Relaxed structures from a DFT study of a Si dangling bond (backed by three Si, a centre of the Pb family) near the interface of SiO2 on Si(110)

They can include metastable forms and reference structures, such as a clean host or a free molecule. Learned potentials proposed many of the starting structures, and made any amorphous part.

A periodic cell (H5O73Si152, charge -1), relaxed in r2SCAN:
230
Lattice="10.8886 0 0 0 11.5491 0 -0.1241 0.8352 31.0585" pbc="T T T"
Si 1.527 4.099 0.525
Si 1.509 0.319 0.609
Si 7.936 2.16 0.622
Si 7.968 6.085 0.633
Si 2.872 6.048 0.677
Si 1.443 7.9 0.668
Si 2.733 9.87 0.703
Si 6.635 0.211 0.83
Si 2.915 2.203 0.762
Si 6.681 4.135 0.843
Si 8.078 9.929 0.802
Si 6.695 8.038 0.854
Si 9.51 2.2 2.43
Si 0.038 4.116 2.429
Si 9.527 6.041 2.445
Si 0.022 0.298 2.49
Si 0.003 7.959 2.548
Si 9.549 9.909 2.617
Si 4.077 6.041 2.696
Si 4.001 9.885 2.691
Si 5.355 0.251 2.761
Si 4.059 2.208 2.784
Si 5.41 4.12 2.779
Si 5.391 7.994 2.772
Si 8.193 2.195 4.449
Si 1.301 0.281 4.505
Si 1.294 4.126 4.472
Si 8.197 6.041 4.456
Si 1.305 7.963 4.53
Si 6.824 0.27 4.576
Si 2.646 2.205 4.616
Si 6.842 4.12 4.597
Si 2.662 6.042 4.557
Si 6.835 7.969 4.598
Si 2.645 9.896 4.58
Si 8.189 9.899 4.555
Si 9.506 2.194 6.42
Si 10.858 4.124 6.426
Si 9.503 6.048 6.429
Si -0.025 0.273 6.456
Si 5.432 0.275 6.482
Si 4.063 2.201 6.494
Si 5.441 4.121 6.491
Si 4.064 6.041 6.462
Si -0.025 7.966 6.473
Si 5.433 7.967 6.493
Si 4.062 9.896 6.472
Si 9.513 9.896 6.492
Si 1.351 0.271 8.381
Si 6.779 0.271 8.409
Si 2.71 2.198 8.412
Si 8.143 2.196 8.356
Si 1.343 4.12 8.359
Si 6.783 4.12 8.415
Si 2.713 6.043 8.39
Si 8.14 6.048 8.363
Si 1.352 7.967 8.393
Si 6.776 7.97 8.424
Si 2.715 9.894 8.409
Si 8.14 9.894 8.405
Si 4.058 2.197 10.34
Si 9.509 2.193 10.281
Si -0.021 4.123 10.286
Si 5.425 4.12 10.338
Si 4.065 6.045 10.322
Si 9.507 6.049 10.285
Si -0.01 7.969 10.323
Si 4.064 9.894 10.348
Si 9.514 9.891 10.317
Si -0.015 11.817 10.308
Si 5.423 11.821 10.335
Si 5.427 7.971 10.357
Si 8.148 2.191 12.208
Si 1.336 4.123 12.218
Si 2.703 6.047 12.239
Si 8.153 6.046 12.216
Si 8.165 9.895 12.245
Si 1.336 11.815 12.246
Si 6.791 11.808 12.249
Si 2.691 2.194 12.255
Si 6.789 4.12 12.254
Si 1.343 7.973 12.265
Si 6.793 7.979 12.285
Si 2.705 9.898 12.279
Si 9.527 2.186 14.111
Si -0.011 4.113 14.15
Si 9.51 6.049 14.136
Si 4.086 6.058 14.147
Si 4.054 2.177 14.169
Si 5.413 4.097 14.17
Si -0.019 7.971 14.199
Si 5.415 7.989 14.214
Si 4.044 9.905 14.231
Si 9.508 9.891 14.182
Si -0.007 11.815 14.185
Si 5.423 11.828 14.168
Si 8.199 2.193 16.032
Si 1.492 4.07 15.973
Si 8.062 6.038 15.986
Si 2.713 6.055 16.042
Si 6.768 4.083 16.09
Si 8.068 9.913 16.053
Si 1.358 11.875 16.118
Si 6.76 11.855 16.102
Si 2.855 2.161 16.186
Si 1.306 7.963 16.162
Si 6.71 7.983 16.192
Si 2.669 9.9 16.182
Si 9.496 5.929 17.802
Si 9.639 2.323 17.925
Si 0.176 4.188 17.854
Si 9.414 9.966 17.948
Si 5.39 3.987 18.022
Si 4.05 5.94 17.966
Si 10.674 7.959 18.008
Si -0.04 11.818 18.036
Si 5.383 11.905 18.026
Si 5.268 7.929 18.144
Si 4.004 9.995 18.156
Si 3.914 2.182 18.31
O 8.604 2.748 19.145
O 8.579 5.502 19.118
O 0.954 4.358 19.314
O 3.09 5.934 19.312
O 8.515 10.103 19.335
O 6.401 11.733 19.334
O 6.358 4.093 19.382
O 0.832 11.59 19.418
O 3.108 10.24 19.542
O 6.087 7.668 19.581
Si 7.937 4.125 19.691
Si 1.898 5.33 20.205
Si 7.409 10.863 20.23
Si 0.282 7.921 20.293
Si 1.762 10.651 20.354
O 1.049 6.575 20.802
O 1.037 9.27 20.789
H 9.839 7.927 20.932
Si 6.105 8.191 21.099
O 6.654 9.712 21.095
O 8.268 4.13 21.257
O 8.086 11.886 21.292
O 2.483 4.513 21.464
O 1.969 11.453 21.74
O 4.625 8.224 21.781
O 6.974 7.212 22.084
O 3.114 2.098 22.393
O 4.954 3.993 22.357
Si 3.358 3.691 22.508
Si 8.728 4.6 22.705
Si 7.702 0.835 22.776
O 6.608 2.015 22.786
O 9.188 6.162 22.794
Si 2.092 0.974 22.936
O 9.973 3.723 23.224
Si 8.098 7.271 23.262
O 0.714 1.686 23.416
Si 6.088 3.421 23.374
Si 4.45 8.337 23.383
O 8.42 8.865 23.439
O 9.033 1.28 23.554
O 7.378 4.376 23.6
O 7.023 11.171 23.573
O 3.2 9.268 23.766
Si 10.216 2.293 23.946
O 2.94 4.065 24.046
O 4.133 6.862 23.999
O 5.818 8.931 24.035
Si 7.232 9.714 24.186
O 2.678 11.773 24.257
H 0.404 9.182 24.434
O 0.783 10.038 24.638
O 5.349 3.279 24.824
O 7.825 6.851 24.83
Si 2.382 10.258 24.751
Si 3.899 3.801 25.33
Si 3.613 6.696 25.526
O 10.133 2.54 25.559
O 2.009 6.962 25.618
O 7.601 9.918 25.75
O 10.29 7.159 25.907
O 9.074 4.886 26.123
O 4 5.232 26.098
Si 8.81 6.481 26.063
H 6.691 0.707 26.277
O 3.264 2.682 26.294
O 2.865 10.025 26.289
O 4.368 7.841 26.371
Si 9.471 3.439 26.728
Si 0.812 7.034 26.699
Si 6.78 10.884 26.774
O 5.314 10.274 26.965
Si 4.072 9.276 27.06
O 8.137 2.797 27.401
O 8.136 7.042 27.42
O 1.378 1.298 27.57
O 0.892 5.746 27.649
Si 2.655 2.272 27.718
O 1.026 8.29 27.681
O 10.483 3.58 27.991
O 7.487 10.864 28.229
O 9.872 12.019 28.346
O 2.183 3.617 28.497
O 9.696 9.416 28.495
O 3.746 1.475 28.616
Si 0.804 4.458 28.594
O 3.856 8.899 28.625
O 7.38 4.952 28.703
Si 0.549 12.115 28.744
O 5.934 2.836 28.847
Si 7.457 3.353 28.764
Si 7.418 6.552 28.774
Si 0.371 9.171 28.846
O 5.908 7.141 28.857
O 1.123 10.606 28.915
Si 8.94 10.797 28.88
Si 4.76 7.995 29.626
Si 4.81 2.05 29.688
O 8.307 2.912 30.085
O 0.567 4.871 30.142
O 8.296 6.984 30.08
O 0.68 1.325 30.172
O 0.486 8.501 30.311
O 3.765 6.995 30.426
O 5.533 0.885 30.544
O 8.861 10.877 30.488
O 5.519 8.995 30.641
H 3.546 10.706 30.616
O 4.012 3.03 30.698
H 5.597 5.03 30.77

A periodic cell (H5O73Si152, net moment 1 μB), relaxed in r2SCAN:
230
Lattice="10.8886 0 0 0 11.5491 0 -0.1241 0.8352 31.0585" pbc="T T T"
Si 1.528 4.098 0.53
Si 1.506 0.318 0.609
Si 7.931 2.159 0.623
Si 7.965 6.083 0.638
Si 2.871 6.048 0.678
Si 1.442 7.899 0.67
Si 2.729 9.87 0.701
Si 6.634 0.209 0.831
Si 2.912 2.201 0.762
Si 6.677 4.134 0.844
Si 8.076 9.927 0.804
Si 6.693 8.037 0.857
Si 9.507 2.2 2.429
Si 0.034 4.115 2.43
Si 9.525 6.04 2.447
Si 0.018 0.298 2.489
Si 0 7.958 2.549
Si 9.548 9.909 2.618
Si 4.075 6.041 2.696
Si 3.998 9.884 2.69
Si 5.351 0.249 2.761
Si 4.057 2.207 2.785
Si 5.405 4.119 2.779
Si 5.387 7.994 2.773
Si 8.189 2.195 4.446
Si 1.297 0.282 4.503
Si 1.291 4.126 4.47
Si 8.192 6.042 4.454
Si 1.302 7.964 4.529
Si 6.821 0.27 4.574
Si 2.64 2.205 4.613
Si 6.84 4.121 4.595
Si 2.658 6.043 4.555
Si 6.832 7.97 4.597
Si 2.64 9.897 4.577
Si 8.185 9.9 4.553
Si 9.502 2.195 6.416
Si 10.852 4.125 6.421
Si 9.499 6.05 6.425
Si 5.428 0.276 6.477
Si 10.858 0.274 6.451
Si 4.06 2.202 6.489
Si 5.436 4.122 6.487
Si 4.06 6.042 6.458
Si 5.428 7.969 6.489
Si 10.858 7.968 6.469
Si 4.058 9.898 6.468
Si 9.509 9.896 6.488
Si 1.346 0.272 8.375
Si 6.775 0.273 8.402
Si 2.703 2.2 8.403
Si 8.137 2.197 8.351
Si 1.338 4.123 8.351
Si 6.779 4.123 8.409
Si 2.707 6.045 8.384
Si 8.134 6.051 8.357
Si 1.347 7.969 8.387
Si 6.771 7.972 8.419
Si 2.708 9.896 8.403
Si 8.134 9.896 8.399
Si 4.057 2.198 10.325
Si 9.504 2.195 10.274
Si -0.028 4.126 10.276
Si 5.419 4.123 10.33
Si 4.06 6.048 10.314
Si 9.502 6.052 10.277
Si -0.015 7.972 10.316
Si 4.058 9.896 10.341
Si 9.509 9.893 10.31
Si -0.022 11.819 10.3
Si 5.417 11.821 10.325
Si 5.42 7.974 10.35
Si 2.679 2.196 12.23
Si 8.141 2.192 12.201
Si 1.329 4.13 12.205
Si 6.787 4.124 12.244
Si 2.698 6.05 12.23
Si 8.146 6.052 12.207
Si 8.158 9.894 12.237
Si 1.329 11.814 12.237
Si 6.787 11.81 12.237
Si 1.337 7.975 12.257
Si 6.785 7.982 12.277
Si 2.699 9.898 12.272
Si 4.066 2.181 14.125
Si 9.517 2.19 14.105
Si -0.027 4.12 14.129
Si 4.082 6.066 14.138
Si 9.503 6.058 14.124
Si 5.41 4.11 14.161
Si -0.018 7.974 14.194
Si 5.418 7.992 14.213
Si 4.037 9.901 14.226
Si 9.5 9.889 14.173
Si -0.022 11.814 14.169
Si 5.416 11.82 14.155
Si 8.206 2.197 16.04
Si 1.456 4.103 15.961
Si 2.714 6.062 16.034
Si 8.078 6.05 15.992
Si 2.768 2.161 16.078
Si 6.784 4.095 16.066
Si 8.081 9.902 16.058
Si 1.322 11.844 16.113
Si 6.781 11.851 16.067
Si 1.3 7.965 16.163
Si 6.709 7.985 16.195
Si 2.67 9.895 16.181
Si 9.502 5.935 17.817
Si 9.632 2.325 17.94
Si 0.174 4.187 17.865
Si 4.15 2.179 17.971
Si 5.448 4.112 18.028
Si 4.022 5.986 17.975
Si 10.682 7.958 18.014
Si 9.418 9.958 17.963
Si 5.45 11.787 18.017
Si -0.048 11.817 18.051
Si 5.287 7.934 18.161
Si 3.985 9.965 18.17
O 8.586 2.759 19.145
O 8.586 5.514 19.133
O 1.006 4.327 19.3
O 3.081 5.962 19.324
O 6.429 11.705 19.338
O 6.365 4.133 19.406
O 8.53 10.081 19.355
O 0.862 11.604 19.409
O 6.093 7.661 19.594
O 3.123 10.263 19.557
Si 7.952 4.14 19.719
Si 1.898 5.329 20.217
Si 0.271 7.916 20.303
Si 7.432 10.84 20.261
Si 1.763 10.652 20.367
O 1.017 6.553 20.8
O 1.047 9.262 20.773
H 9.83 7.939 20.941
Si 6.107 8.177 21.121
O 6.658 9.698 21.107
O 8.291 4.129 21.274
O 8.097 11.88 21.304
O 2.507 4.511 21.457
O 1.962 11.456 21.744
O 4.624 8.213 21.787
O 6.98 7.196 22.093
O 3.11 2.097 22.369
O 4.962 3.983 22.361
Si 3.367 3.687 22.521
Si 8.74 4.6 22.732
Si 7.712 0.832 22.794
O 6.62 2.014 22.788
O 9.195 6.162 22.805
Si 2.096 0.977 22.945
O 9.982 3.72 23.241
Si 8.102 7.268 23.279
O 0.723 1.692 23.425
Si 6.094 3.415 23.387
Si 4.444 8.334 23.394
O 8.417 8.863 23.443
O 9.045 1.276 23.563
O 7.382 4.374 23.609
O 7.025 11.166 23.577
O 3.199 9.272 23.766
Si 10.225 2.291 23.966
O 4.127 6.858 24.002
O 5.819 8.926 24.032
O 2.942 4.053 24.052
Si 7.23 9.71 24.197
O 2.695 11.774 24.253
H 0.36 9.219 24.624
O 0.783 10.079 24.615
O 5.349 3.27 24.829
O 7.828 6.847 24.841
Si 2.383 10.263 24.757
Si 3.9 3.795 25.343
Si 3.614 6.693 25.535
O 10.138 2.535 25.574
O 2.01 6.957 25.628
O 7.599 9.914 25.758
O 10.294 7.165 25.91
O 9.086 4.885 26.126
O 4.004 5.228 26.101
Si 8.816 6.48 26.075
H 6.701 0.707 26.285
O 3.262 2.676 26.301
O 2.859 10.016 26.291
O 4.373 7.842 26.37
Si 9.472 3.438 26.741
Si 0.813 7.028 26.71
Si 6.778 10.884 26.783
O 5.307 10.281 26.958
Si 4.072 9.275 27.064
O 8.131 2.799 27.402
O 8.142 7.04 27.429
O 1.373 1.296 27.573
Si 2.65 2.267 27.727
O 0.885 5.74 27.655
O 1.026 8.289 27.685
O 10.479 3.575 28.005
O 7.481 10.854 28.239
O 9.865 12.015 28.347
O 2.181 3.615 28.502
O 9.694 9.412 28.496
O 3.741 1.469 28.623
Si 0.801 4.453 28.605
O 3.858 8.898 28.627
O 7.375 4.951 28.705
Si 0.543 12.113 28.747
O 5.929 2.833 28.846
Si 7.451 3.352 28.766
Si 7.417 6.55 28.78
O 5.909 7.143 28.859
Si 0.368 9.169 28.851
O 1.119 10.605 28.919
Si 8.937 10.791 28.885
Si 4.76 7.993 29.629
Si 4.807 2.047 29.69
O 8.302 2.91 30.087
O 8.296 6.981 30.087
O 0.674 1.326 30.174
O 0.565 4.871 30.15
O 0.483 8.497 30.315
O 3.763 6.993 30.427
O 5.532 0.883 30.546
O 8.863 10.872 30.493
O 5.515 8.994 30.646
H 3.546 10.704 30.617
O 4.011 3.028 30.702
H 5.592 5.031 30.773

A periodic cell (H5O73Si152, charge +1), relaxed in r2SCAN:
230
Lattice="10.8886 0 0 0 11.5491 0 -0.1241 0.8352 31.0585" pbc="T T T"
Si 1.525 4.101 0.532
Si 1.501 0.319 0.607
Si 7.924 2.16 0.622
Si 7.958 6.083 0.64
Si 2.867 6.05 0.678
Si 1.437 7.901 0.67
Si 2.723 9.872 0.699
Si 6.63 0.209 0.831
Si 2.907 2.202 0.762
Si 6.67 4.134 0.844
Si 8.071 9.927 0.805
Si 6.689 8.038 0.858
Si 9.503 2.202 2.427
Si 0.029 4.118 2.429
Si 9.521 6.043 2.447
Si 0.013 0.301 2.488
Si -0.006 7.961 2.549
Si 9.544 9.911 2.618
Si 4.071 6.044 2.696
Si 3.991 9.887 2.688
Si 5.345 0.251 2.76
Si 4.052 2.208 2.785
Si 5.398 4.121 2.778
Si 5.381 7.997 2.774
Si 8.184 2.197 4.443
Si 1.292 0.284 4.5
Si 1.287 4.129 4.467
Si 8.187 6.045 4.452
Si 1.298 7.967 4.527
Si 6.817 0.273 4.571
Si 2.634 2.208 4.611
Si 6.836 4.123 4.59
Si 2.652 6.046 4.552
Si 6.828 7.974 4.594
Si 2.634 9.9 4.575
Si 8.18 9.902 4.551
Si 10.852 0.277 6.448
Si 9.498 2.198 6.411
Si 10.847 4.128 6.416
Si 9.496 6.053 6.42
Si 5.423 0.278 6.471
Si 4.058 2.206 6.483
Si 5.43 4.126 6.48
Si 4.057 6.046 6.452
Si 5.422 7.973 6.485
Si 10.853 7.971 6.466
Si 4.054 9.901 6.463
Si 9.505 9.9 6.484
Si 8.132 2.201 8.346
Si 1.334 4.127 8.343
Si 1.342 0.275 8.369
Si 6.772 0.276 8.394
Si 2.697 2.204 8.395
Si 6.776 4.128 8.4
Si 2.702 6.048 8.377
Si 8.129 6.056 8.351
Si 1.345 7.973 8.381
Si 6.768 7.976 8.413
Si 2.705 9.899 8.398
Si 8.13 9.899 8.394
Si 4.058 2.201 10.312
Si 9.502 2.197 10.266
Si -0.035 4.13 10.264
Si 5.414 4.128 10.321
Si 4.054 6.055 10.307
Si 9.5 6.058 10.267
Si -0.018 7.975 10.309
Si 5.419 7.976 10.345
Si 4.055 9.897 10.335
Si 9.506 9.896 10.304
Si -0.026 11.82 10.294
Si 5.414 11.821 10.316
Si 2.665 2.199 12.21
Si 8.141 2.194 12.196
Si 1.323 4.137 12.19
Si 6.792 4.129 12.225
Si 2.693 6.055 12.224
Si 8.149 6.057 12.199
Si 8.159 9.894 12.235
Si 1.323 11.812 12.23
Si 6.789 11.812 12.222
Si 1.327 7.982 12.255
Si 6.785 7.984 12.272
Si 2.697 9.899 12.268
Si 4.082 2.188 14.078
Si 9.517 2.193 14.1
Si -0.026 4.121 14.117
Si 5.412 4.119 14.14
Si 4.081 6.074 14.128
Si 9.502 6.061 14.118
Si 5.41 11.813 14.137
Si -0.02 7.976 14.2
Si 5.424 7.993 14.21
Si 4.035 9.895 14.223
Si 9.488 9.899 14.179
Si -0.024 11.814 14.166
Si 2.743 2.154 16.028
Si 8.219 2.204 16.047
Si 1.45 4.119 15.955
Si 6.796 4.098 16.034
Si 2.721 6.062 16.026
Si 8.088 6.06 15.997
Si 6.778 11.875 16.038
Si 8.077 9.903 16.079
Si 1.316 11.822 16.114
Si 1.298 7.964 16.17
Si 6.706 7.988 16.2
Si 2.678 9.888 16.183
Si 4.347 2.169 17.702
Si 9.51 5.932 17.824
Si 0.184 4.181 17.87
Si 9.64 2.322 17.953
Si 5.48 4.157 18.032
Si 4.008 6.003 17.981
Si 10.686 7.954 18.02
Si 9.423 9.958 17.979
Si 5.477 11.724 18.033
Si -0.04 11.815 18.061
Si 5.304 7.926 18.179
Si 3.972 9.935 18.188
O 8.595 5.508 19.136
O 8.597 2.756 19.157
O 1.038 4.31 19.289
O 3.083 5.968 19.332
O 6.467 11.694 19.329
O 6.38 4.126 19.404
O 8.556 10.072 19.38
O 0.885 11.604 19.405
O 6.101 7.648 19.605
O 3.133 10.262 19.573
Si 7.97 4.136 19.739
Si 1.904 5.323 20.228
Si 0.265 7.911 20.316
Si 7.455 10.83 20.286
Si 1.766 10.649 20.384
O 1.005 6.539 20.792
O 1.049 9.256 20.768
H 9.824 7.937 20.948
Si 6.111 8.166 21.139
O 6.654 9.692 21.102
O 8.297 4.131 21.288
O 8.103 11.881 21.317
O 2.522 4.508 21.458
O 4.625 8.203 21.792
O 1.959 11.456 21.751
O 6.993 7.189 22.097
O 3.107 2.095 22.36
O 4.968 3.974 22.365
Si 3.373 3.682 22.534
Si 7.716 0.829 22.815
O 6.629 2.015 22.796
Si 8.745 4.6 22.753
O 9.202 6.161 22.815
Si 2.099 0.979 22.957
O 9.984 3.712 23.249
Si 8.109 7.267 23.293
O 0.726 1.691 23.432
Si 6.097 3.412 23.401
Si 4.442 8.329 23.403
O 8.418 8.863 23.447
O 9.052 1.266 23.578
O 7.382 4.375 23.619
O 7.021 11.158 23.577
O 3.203 9.277 23.765
Si 10.229 2.286 23.983
O 4.12 6.853 24.006
O 5.824 8.915 24.029
O 2.944 4.045 24.058
Si 7.23 9.705 24.208
O 2.706 11.773 24.255
O 0.785 10.092 24.598
H 0.341 9.247 24.702
O 5.347 3.265 24.837
O 7.83 6.846 24.849
Si 2.384 10.263 24.761
Si 3.899 3.792 25.356
Si 3.612 6.692 25.543
O 10.141 2.533 25.586
O 2.009 6.957 25.635
O 7.597 9.913 25.766
O 10.294 7.168 25.915
O 9.09 4.884 26.128
O 4.004 5.227 26.106
Si 8.819 6.478 26.086
H 6.707 0.708 26.288
O 3.256 2.673 26.308
O 2.85 10.008 26.294
O 4.375 7.844 26.369
Si 0.812 7.027 26.718
Si 9.47 3.438 26.751
Si 6.774 10.886 26.789
O 5.299 10.288 26.948
Si 4.07 9.275 27.066
O 8.125 2.8 27.403
O 8.143 7.039 27.436
O 1.365 1.294 27.576
Si 2.643 2.264 27.734
O 0.881 5.736 27.658
O 1.023 8.289 27.691
O 10.472 3.574 28.017
O 7.471 10.849 28.247
O 9.856 12.014 28.348
O 2.176 3.612 28.51
O 9.687 9.41 28.498
O 3.733 1.465 28.63
Si 0.797 4.452 28.612
O 3.857 8.9 28.628
O 7.368 4.95 28.71
Si 0.533 12.112 28.75
O 5.922 2.83 28.847
Si 7.443 3.352 28.767
Si 7.414 6.549 28.786
O 5.907 7.145 28.863
Si 0.361 9.168 28.856
O 1.11 10.605 28.926
Si 8.93 10.789 28.888
Si 4.757 7.995 29.631
Si 4.802 2.045 29.693
O 8.295 2.909 30.089
O 8.293 6.98 30.092
O 0.664 1.327 30.176
O 0.561 4.874 30.156
O 0.474 8.496 30.32
O 3.759 6.995 30.429
O 8.859 10.87 30.497
O 5.527 0.882 30.55
H 3.545 10.707 30.619
O 4.009 3.027 30.707
O 5.509 8.996 30.651
H 5.582 5.033 30.776

A periodic cell (H5O73Si152, charge +1), relaxed in HSE06:
230
Lattice="10.8886 0 0 0 11.5491 0 -0.1241 0.8352 31.0585" pbc="T T T"
Si 1.51 0.314 0.64
Si 1.528 4.094 0.551
Si 7.927 2.164 0.653
Si 2.868 6.048 0.694
Si 7.957 6.084 0.658
Si 1.442 7.899 0.693
Si 2.728 9.867 0.734
Si 2.911 2.2 0.79
Si 8.06 9.93 0.821
Si 6.626 0.216 0.856
Si 6.673 4.136 0.872
Si 6.684 8.036 0.876
Si 0.028 4.118 2.444
Si 0.012 0.299 2.508
Si 9.506 2.202 2.451
Si 9.521 6.041 2.462
Si -0.008 7.96 2.564
Si 9.543 9.91 2.628
Si 4.072 6.042 2.712
Si 3.995 9.885 2.716
Si 5.345 0.251 2.784
Si 4.058 2.21 2.807
Si 5.401 4.123 2.802
Si 5.38 7.995 2.792
Si 1.294 0.283 4.515
Si 8.185 2.197 4.459
Si 1.287 4.129 4.478
Si 8.189 6.044 4.464
Si 1.298 7.966 4.538
Si 6.822 0.272 4.586
Si 2.632 2.209 4.625
Si 6.84 4.123 4.609
Si 2.651 6.046 4.563
Si 6.832 7.972 4.607
Si 2.632 9.899 4.594
Si 8.182 9.901 4.561
Si 9.5 2.198 6.421
Si 10.847 4.129 6.424
Si 9.498 6.053 6.428
Si 5.423 0.278 6.479
Si 10.852 0.277 6.457
Si 4.059 2.205 6.49
Si 5.43 4.126 6.49
Si 4.059 6.045 6.458
Si 5.423 7.972 6.492
Si 10.853 7.97 6.473
Si 4.057 9.9 6.473
Si 9.507 9.899 6.491
Si 8.132 2.201 8.349
Si 1.337 4.127 8.345
Si 1.345 0.274 8.372
Si 6.774 0.276 8.397
Si 2.697 2.203 8.397
Si 6.777 4.127 8.405
Si 2.703 6.049 8.379
Si 8.128 6.055 8.352
Si 1.347 7.973 8.383
Si 6.769 7.976 8.417
Si 2.706 9.899 8.402
Si 8.129 9.899 8.395
Si 4.059 2.201 10.31
Si 9.504 2.198 10.264
Si -0.034 4.131 10.261
Si 5.413 4.129 10.318
Si 4.057 6.055 10.305
Si 9.501 6.058 10.264
Si -0.018 7.976 10.305
Si 5.418 7.977 10.344
Si 4.057 9.897 10.334
Si 9.508 9.895 10.3
Si -0.027 11.821 10.289
Si 5.413 11.822 10.313
Si 2.661 2.2 12.198
Si 8.141 2.196 12.186
Si 1.324 4.14 12.184
Si 6.794 4.13 12.216
Si 2.692 6.058 12.217
Si 8.149 6.059 12.19
Si 1.328 7.982 12.247
Si 8.159 9.895 12.226
Si 1.324 11.811 12.221
Si 6.792 11.811 12.213
Si 6.788 7.985 12.266
Si 2.696 9.899 12.26
Si 4.085 2.188 14.058
Si 9.521 2.193 14.084
Si -0.027 4.124 14.106
Si 5.409 4.123 14.121
Si 4.082 6.078 14.116
Si 9.503 6.063 14.105
Si -0.025 11.815 14.15
Si 5.41 11.814 14.118
Si -0.021 7.978 14.187
Si 5.425 7.995 14.201
Si 4.036 9.896 14.21
Si 9.488 9.898 14.167
Si 1.454 4.124 15.937
Si 2.737 2.155 15.993
Si 8.222 2.206 16.025
Si 6.802 4.098 16.003
Si 2.721 6.068 16.011
Si 8.085 6.066 15.976
Si 6.781 11.879 16.015
Si 8.074 9.905 16.062
Si 1.318 11.82 16.093
Si 1.294 7.965 16.154
Si 6.701 7.99 16.191
Si 2.675 9.887 16.163
Si 4.387 2.167 17.626
Si 0.187 4.186 17.849
Si 9.508 5.931 17.798
Si 9.646 2.327 17.925
Si 5.497 4.165 17.998
Si 4.011 5.998 17.963
Si 10.674 7.958 17.997
Si 9.421 9.966 17.96
Si 5.483 11.712 18.01
Si -0.038 11.821 18.035
Si 5.296 7.928 18.172
Si 3.962 9.939 18.17
O 8.613 2.754 19.134
O 8.594 5.5 19.105
O 1.034 4.314 19.269
O 3.102 5.928 19.317
O 6.457 11.686 19.311
O 6.391 4.111 19.368
O 8.562 10.096 19.361
O 0.884 11.618 19.379
O 3.13 10.289 19.549
O 6.081 7.654 19.602
Si 7.978 4.13 19.711
Si 1.905 5.317 20.209
Si 0.271 7.914 20.286
Si 7.453 10.834 20.27
Si 1.759 10.662 20.358
O 1.051 9.263 20.72
O 1.026 6.552 20.753
H 9.84 7.931 20.935
Si 6.112 8.17 21.136
O 6.665 9.689 21.081
O 8.298 4.131 21.259
O 8.084 11.888 21.306
O 2.499 4.507 21.452
O 1.928 11.457 21.734
O 4.633 8.214 21.797
O 6.993 7.196 22.093
O 3.058 2.094 22.34
O 4.938 3.946 22.347
Si 3.344 3.672 22.524
Si 8.722 4.593 22.732
Si 7.697 0.819 22.807
O 6.611 2.003 22.794
O 9.185 6.149 22.802
Si 2.062 0.974 22.945
O 9.946 3.697 23.244
Si 8.105 7.26 23.293
O 0.691 1.679 23.429
Si 6.073 3.401 23.383
Si 4.448 8.335 23.407
O 8.419 8.853 23.448
O 9.026 1.253 23.581
O 7.348 4.377 23.578
O 7.007 11.14 23.556
O 3.225 9.3 23.764
Si 10.198 2.277 23.984
O 4.095 6.868 24.005
O 5.835 8.896 24.035
O 2.93 4.032 24.05
Si 7.234 9.698 24.203
O 2.685 11.78 24.239
O 0.802 10.075 24.606
H 0.375 9.227 24.721
O 5.333 3.264 24.822
Si 2.397 10.271 24.761
O 7.842 6.837 24.85
Si 3.888 3.789 25.346
Si 3.598 6.695 25.543
O 10.113 2.531 25.585
O 1.997 6.952 25.654
O 7.608 9.927 25.752
O 10.29 7.151 25.945
O 9.072 4.877 26.14
O 3.997 5.226 26.085
Si 8.813 6.47 26.1
H 6.691 0.709 26.282
O 3.254 2.677 26.309
O 2.879 10.023 26.289
O 4.364 7.839 26.371
Si 0.809 7.029 26.744
Si 9.466 3.437 26.762
Si 6.785 10.887 26.784
O 5.324 10.266 26.959
Si 4.084 9.272 27.069
O 8.137 2.801 27.44
O 8.129 7.03 27.445
O 1.385 1.293 27.608
Si 2.656 2.273 27.743
O 0.891 5.756 27.701
O 1.017 8.301 27.7
O 10.49 3.585 28.006
O 7.499 10.865 28.23
O 9.88 12.015 28.382
O 2.186 3.622 28.507
O 9.698 9.418 28.531
O 3.758 1.489 28.632
Si 0.807 4.454 28.624
O 3.872 8.896 28.63
O 7.378 4.952 28.738
Si 7.457 3.357 28.803
Si 7.412 6.548 28.804
Si 0.555 12.109 28.78
O 5.938 2.841 28.888
O 5.904 7.134 28.882
Si 0.37 9.173 28.878
O 1.126 10.603 28.95
Si 8.94 10.798 28.904
Si 4.758 7.991 29.644
Si 4.808 2.058 29.716
O 8.305 2.922 30.125
O 8.284 6.982 30.111
O 0.687 1.316 30.206
O 0.573 4.851 30.173
O 0.492 8.5 30.337
O 3.753 7.003 30.444
O 8.829 10.878 30.507
O 5.522 0.895 30.579
O 4.001 3.029 30.726
O 5.511 8.984 30.666
H 3.551 10.702 30.656
H 5.584 5.028 30.805
